Relaxed structures: Pnnm CaCl2(010) on I-43d Bi4Si3O12(110)

6 cells of CaCl2(010) on 2 of Bi4Si3O12(110), with [102] along [001]; the film is strained by +0.9% and −4.7% in the plane and +2.8% along its normal. The learned potential PET-MAD placed the film on the substrate, for up to three pairs of terminations. DFT then relaxed up to 6 Å on each side of the interface, with the rest of the substrate held and the rest of the film rigid, and the same atoms of each slab alone.

The interface (40 Bi, 36 Ca, 72 Cl, 120 O and 30 Si atoms), relaxed in r2SCAN+rVV10:
298
Lattice="5.9114 8.3599 0 -11.8227 8.3599 0 0 0 51.84" pbc="T T F"
O -1.236 4.658 6.788
O -4.192 13.018 6.788
Bi -3.455 4.82 7.503
Bi -6.41 13.18 7.503
O -7.724 11.581 7.747
O 1.143 11.581 7.747
O -0.188 2.297 7.931
O -3.144 10.657 7.931
Si -0.736 3.811 8.063
Si -3.691 12.171 8.063
Bi -8.194 7.048 8.404
Bi 0.673 7.048 8.404
O -7.641 9.061 8.655
O 1.226 9.061 8.655
O -2.216 3.698 8.828
O -5.171 12.058 8.828
O -4.374 8.1 8.903
O 4.493 8.1 8.903
O 0.283 4.697 9.009
Si -8.014 10.589 9.003
Si 0.853 10.589 9.003
O -2.673 13.057 9.009
O -6.477 6.398 9.431
O 2.39 6.398 9.431
O -9.592 10.727 9.44
O -0.724 10.727 9.44
Bi 0.358 1.004 9.451
Bi -2.597 9.363 9.451
O -4.009 5.55 9.584
O -6.965 13.91 9.584
Si -4.938 6.907 9.807
Si 3.929 6.907 9.807
O -9.375 7.369 10.122
O -0.508 7.369 10.122
O -7.22 11.001 10.389
O 1.647 11.001 10.389
Bi 1.614 4.24 10.69
Bi -1.341 12.6 10.69
Bi -2.781 4.132 10.975
Bi -5.736 12.492 10.975
O 0.068 2.558 11.188
O -2.888 10.918 11.188
O -5.048 7.352 11.371
O 3.819 7.352 11.371
Si -9.602 6.8 11.642
Si -0.735 6.8 11.642
O -2.313 6.495 11.847
O -5.269 14.855 11.847
O 0.095 5.418 11.88
Bi -6.936 9.034 11.908
Bi 1.931 9.034 11.908
O -2.861 13.778 11.88
O -2.307 2.07 12.179
O -5.262 10.43 12.179
O -4.351 4.595 12.432
O -7.307 12.955 12.432
Si -0.73 2.074 12.569
Si -3.685 10.434 12.569
O -9.065 7.901 12.721
O -0.198 7.901 12.721
O -0.198 0.612 12.986
O -3.153 8.972 12.986
O 2.121 4.018 13.236
Bi -3.955 6.947 13.196
Bi 4.912 6.947 13.196
O -0.835 12.378 13.236
O -7.96 10.407 13.266
O 0.907 10.407 13.266
Si -5.172 3.658 13.464
Si -8.128 12.017 13.464
O -6.109 8.207 13.781
O 2.758 8.207 13.781
O -0.571 3.067 13.854
O -3.526 11.426 13.854
Bi 0.479 4.916 14.369
Bi -9.866 9.096 14.369
Bi -0.999 9.096 14.369
Bi -2.477 13.275 14.369
O -2.049 7.247 14.884
O -5.004 15.606 14.884
O -4.631 4.027 14.957
O -7.587 12.387 14.957
Si -6.65 7.837 15.274
Si 2.217 7.837 15.274
Bi -2.477 2.767 15.542
O -6.482 6.228 15.472
O 2.385 6.228 15.472
O -8.224 8.198 15.502
O 0.643 8.198 15.502
Bi -5.432 11.127 15.542
O -1.676 4.792 15.752
O -4.631 13.152 15.752
O 1.28 3.721 16.017
O -1.676 12.081 16.017
Si -2.217 6.27 16.179
Si -5.172 14.63 16.179
O -5.786 8.717 16.341
O 3.081 8.717 16.341
O -3.791 6.287 16.606
O -6.746 14.647 16.606
Bi -5.433 4.857 16.816
Bi 3.434 4.857 16.816
O -0.835 2.234 16.886
O -10.219 9.609 16.855
O -1.352 9.609 16.855
O -3.791 10.594 16.886
Si 0.739 2.613 17.084
Si -2.217 10.972 17.084
O -3.526 3.246 17.401
O -6.482 11.606 17.401
O -1.352 6.754 17.474
O -4.308 15.114 17.474
Bi -8.826 8.36 17.989
Bi -4.392 8.36 17.989
Bi 0.041 8.36 17.989
Bi 4.475 8.36 17.989
O -5.786 6.754 18.504
O 3.081 6.754 18.504
O 0.907 3.246 18.577
O -2.049 11.606 18.577
Si -3.695 2.612 18.894
Si -6.65 10.972 18.894
O -5.786 9.609 19.122
O 3.081 9.609 19.122
O -8.224 10.594 19.092
O 0.643 10.594 19.092
Bi -0.999 4.857 19.162
Bi -3.955 13.217 19.162
O -8.224 6.287 19.372
O 0.643 6.288 19.372
O -10.176 8.719 19.693
O -1.322 8.728 19.665
Si -6.659 6.274 19.802
Si 2.21 6.258 19.789
O -3.115 3.698 19.957
O -6.1 12.039 19.989
O -6.111 4.792 20.185
O 2.759 4.76 20.165
Bi -9.89 11.082 20.428
Bi -0.986 11.119 20.438
O -2.004 6.241 20.502
O -3.759 8.18 20.498
O 5.082 8.289 20.473
O -5.067 14.611 20.451
Si -2.175 7.841 20.737
Si -5.19 16.206 20.726
O -0.134 4.085 20.964
O -3.201 12.442 21.014
O 2.473 7.154 21.133
O -6.478 7.21 21.151
Bi -3.992 4.964 21.5
Bi -7.068 13.296 21.469
Bi 3.347 9.172 21.555
Bi -5.368 9.092 21.668
O 0.878 11.468 22.013
O -1.685 8.217 22.247
O -8.058 11.45 22.217
O -10.589 8.182 22.255
Si -0.617 3.805 22.497
O -0.562 2.175 22.644
Si -3.648 12.189 22.555
O -2.199 4.238 22.717
O 1.098 8.977 22.686
O -3.552 10.555 22.745
O -5.223 12.644 22.846
Bi 0.692 6.785 22.951
Bi -8.132 7.008 23
O -7.38 9.084 23.09
O 4.208 8.099 23.188
O -4.507 7.912 23.345
Si 0.829 10.448 23.31
O 0.324 4.573 23.531
O -2.666 13.014 23.526
Si -8.015 10.527 23.581
O -7.603 13.888 23.742
O -4.397 5.244 23.828
Bi 0.37 0.777 23.969
Bi -2.451 9.194 24.01
O -0.633 10.614 24.035
O 2.141 10.736 24.228
O -6.556 6.438 24.337
Si 3.764 7.011 24.319
O -9.438 10.221 24.32
Si -4.937 6.73 24.409
O 2.155 6.957 24.592
O -7.06 11.221 24.721
Bi -2.934 4.142 24.882
Bi -6.051 13.027 24.879
Cl -0.885 6.951 25.117
Ca -1.233 12.676 25.227
Cl -9.583 7.166 25.358
O 4.79 7.328 25.508
O -4.186 6.858 25.8
Cl -3.418 11.16 26.03
Cl -6.609 8.791 26.415
Ca -9.029 9.769 26.647
Cl -4.886 3.737 26.694
Ca 1.157 6.567 26.878
Cl 3.403 5.038 26.966
Cl 0.117 1.732 27.264
Ca 4.976 7.558 27.628
Ca -5.482 10.769 27.682
Ca -4.199 6.213 27.886
Cl -5.066 13.424 27.99
Cl 2.365 8.627 28.06
Cl -6.828 5.845 28.268
Cl -1.697 7.177 28.323
Cl -7.813 10.785 28.935
Cl 0.866 5.038 29.234
Cl -9.488 7.984 29.228
Cl -4.801 8.803 29.25
Cl -3.005 3.873 29.413
Cl -1.116 10.682 29.378
Cl 4.678 6.781 30.088
Ca -6.966 7.47 30.361
Ca 1.309 10.174 30.363
Ca -0.662 3.179 30.523
Ca -2.443 8.67 30.53
Ca -8.562 12.9 30.473
Ca -4.599 14.261 30.567
Cl 1.795 2.54 31.603
Cl -4.116 6.72 31.603
Cl -0.175 8.113 31.603
Cl 3.766 9.506 31.603
Cl -6.087 12.293 31.603
Cl -2.146 13.686 31.603
Cl -1.159 4.629 32.72
Cl 2.782 6.022 32.72
Cl -7.071 8.809 32.72
Cl -3.13 10.202 32.72
Cl 0.811 11.595 32.72
Cl -5.1 15.775 32.72
Ca -3.59 5.231 33.823
Ca 0.351 6.624 33.823
Ca 4.291 8.018 33.823
Ca -9.502 9.411 33.823
Ca -5.561 10.804 33.823
Ca -1.62 12.197 33.823
Cl -0.111 1.658 34.922
Cl -6.023 5.838 34.922
Cl -2.082 7.232 34.922
Cl 1.859 8.625 34.922
Cl -7.993 11.412 34.922
Cl -4.052 12.805 34.922
Cl -3.068 3.75 36.05
Cl 0.873 5.143 36.05
Cl -8.979 7.929 36.05
Cl -5.038 9.323 36.05
Cl -1.097 10.716 36.05
Cl -7.008 14.896 36.05
Ca -0.636 3.141 37.149
Ca -6.547 7.321 37.149
Ca -2.606 8.714 37.149
Ca 1.335 10.108 37.149
Ca -8.518 12.895 37.149
Ca -4.577 14.288 37.149
Cl 1.795 2.54 38.252
Cl -4.116 6.72 38.252
Cl -0.175 8.113 38.252
Cl 3.766 9.506 38.252
Cl -6.087 12.293 38.252
Cl -2.146 13.686 38.252
Cl -1.159 4.629 39.369
Cl 2.782 6.022 39.369
Cl -7.071 8.809 39.369
Cl -3.13 10.202 39.369
Cl 0.811 11.595 39.369
Cl -5.1 15.775 39.369
Ca -3.59 5.231 40.466
Ca 0.351 6.624 40.466
Ca 4.292 8.018 40.466
Ca -9.501 9.411 40.466
Ca -5.56 10.804 40.466
Ca -1.619 12.198 40.466
Cl -0.135 1.733 41.48
Cl -6.047 5.912 41.48
Cl -2.106 7.306 41.48
Cl 1.835 8.699 41.48
Cl -8.017 11.486 41.48
Cl -4.076 12.879 41.48
Cl -3.103 3.872 42.764
Cl 0.838 5.265 42.764
Cl -9.015 8.052 42.764
Cl -5.074 9.445 42.764
Cl -1.133 10.838 42.764
Cl -7.044 15.018 42.764
Ca -0.611 3.094 43.758
Ca -6.522 7.273 43.758
Ca -2.582 8.667 43.758
Ca 1.359 10.06 43.758
Ca -8.493 12.847 43.758
Ca -4.552 14.24 43.758
Cl 1.7 2.829 45.041
Cl -4.212 7.009 45.041
Cl -0.271 8.402 45.041
Cl 3.67 9.796 45.041
Cl -6.182 12.582 45.041
Cl -2.241 13.976 45.041

The strained slab of Pnnm CaCl2(010) alone (36 Ca and 72 Cl atoms), relaxed in r2SCAN+rVV10:
108
Lattice="5.9114 8.3599 0 -11.8227 8.3599 0 0 0 33.6" pbc="T T F"
Cl -7.169 9.173 7.25
Cl 0.709 11.976 7.24
Cl -5.2 16.144 7.241
Cl -1.25 4.974 7.268
Cl 2.693 6.371 7.262
Cl -3.228 10.566 7.251
Ca -3.569 5.262 8.538
Ca 0.377 6.649 8.541
Ca 4.315 8.047 8.538
Ca -9.482 9.44 8.537
Ca -5.542 10.835 8.538
Ca -1.599 12.23 8.538
Cl -0.15 1.863 9.527
Cl -6.061 6.044 9.524
Cl -2.118 7.437 9.516
Cl 1.819 8.836 9.514
Cl -8.035 11.617 9.522
Cl -4.093 13.013 9.52
Cl -3.093 3.905 10.816
Cl 0.849 5.301 10.822
Cl -9.002 8.085 10.816
Cl -5.062 9.478 10.816
Cl -1.121 10.874 10.816
Cl -7.033 15.053 10.817
Ca -0.634 3.223 11.826
Ca -6.545 7.402 11.826
Ca -2.604 8.795 11.823
Ca 1.337 10.187 11.825
Ca -8.515 12.974 11.826
Ca -4.575 14.369 11.825
Cl 1.797 2.621 12.923
Cl -4.115 6.801 12.923
Cl -0.174 8.194 12.923
Cl 3.767 9.588 12.923
Cl -6.085 12.374 12.923
Cl -2.144 13.768 12.923
Cl -1.158 4.71 14.04
Cl 2.783 6.103 14.04
Cl -7.069 8.89 14.04
Cl -3.128 10.283 14.04
Cl 0.813 11.677 14.04
Cl -5.099 15.857 14.04
Ca -3.589 5.312 15.142
Ca 0.352 6.705 15.142
Ca 4.293 8.099 15.142
Ca -9.5 9.492 15.142
Ca -5.559 10.886 15.142
Ca -1.618 12.279 15.142
Cl -0.11 1.74 16.242
Cl -6.021 5.92 16.242
Cl -2.08 7.313 16.242
Cl 1.86 8.706 16.242
Cl -7.992 11.493 16.242
Cl -4.051 12.886 16.242
Cl -3.066 3.831 17.369
Cl 0.875 5.224 17.369
Cl -8.978 8.011 17.369
Cl -5.037 9.404 17.369
Cl -1.096 10.797 17.369
Cl -7.007 14.977 17.369
Ca -0.634 3.223 18.468
Ca -6.546 7.402 18.468
Ca -2.605 8.796 18.468
Ca 1.336 10.189 18.468
Ca -8.516 12.976 18.468
Ca -4.575 14.369 18.468
Cl 1.797 2.621 19.572
Cl -4.115 6.801 19.572
Cl -0.174 8.194 19.572
Cl 3.767 9.588 19.572
Cl -6.085 12.374 19.572
Cl -2.144 13.768 19.572
Cl -1.158 4.71 20.689
Cl 2.783 6.103 20.689
Cl -7.069 8.89 20.689
Cl -3.128 10.283 20.689
Cl 0.813 11.677 20.689
Cl -5.099 15.857 20.689
Ca -3.588 5.312 21.785
Ca 0.353 6.706 21.785
Ca 4.294 8.099 21.785
Ca -9.5 9.492 21.785
Ca -5.559 10.886 21.785
Ca -1.618 12.279 21.785
Cl -0.134 1.814 22.8
Cl -6.045 5.994 22.8
Cl -2.104 7.387 22.8
Cl 1.837 8.78 22.8
Cl -8.016 11.567 22.8
Cl -4.075 12.96 22.8
Cl -3.102 3.953 24.084
Cl 0.839 5.346 24.084
Cl -9.013 8.133 24.084
Cl -5.072 9.526 24.084
Cl -1.131 10.92 24.084
Cl -7.043 15.1 24.084
Ca -0.61 3.175 25.077
Ca -6.521 7.355 25.077
Ca -2.58 8.748 25.077
Ca 1.361 10.141 25.077
Ca -8.492 12.928 25.077
Ca -4.551 14.321 25.077
Cl 1.701 2.911 26.36
Cl -4.21 7.09 26.36
Cl -0.269 8.484 26.36
Cl 3.672 9.877 26.36
Cl -6.181 12.664 26.36
Cl -2.24 14.057 26.36
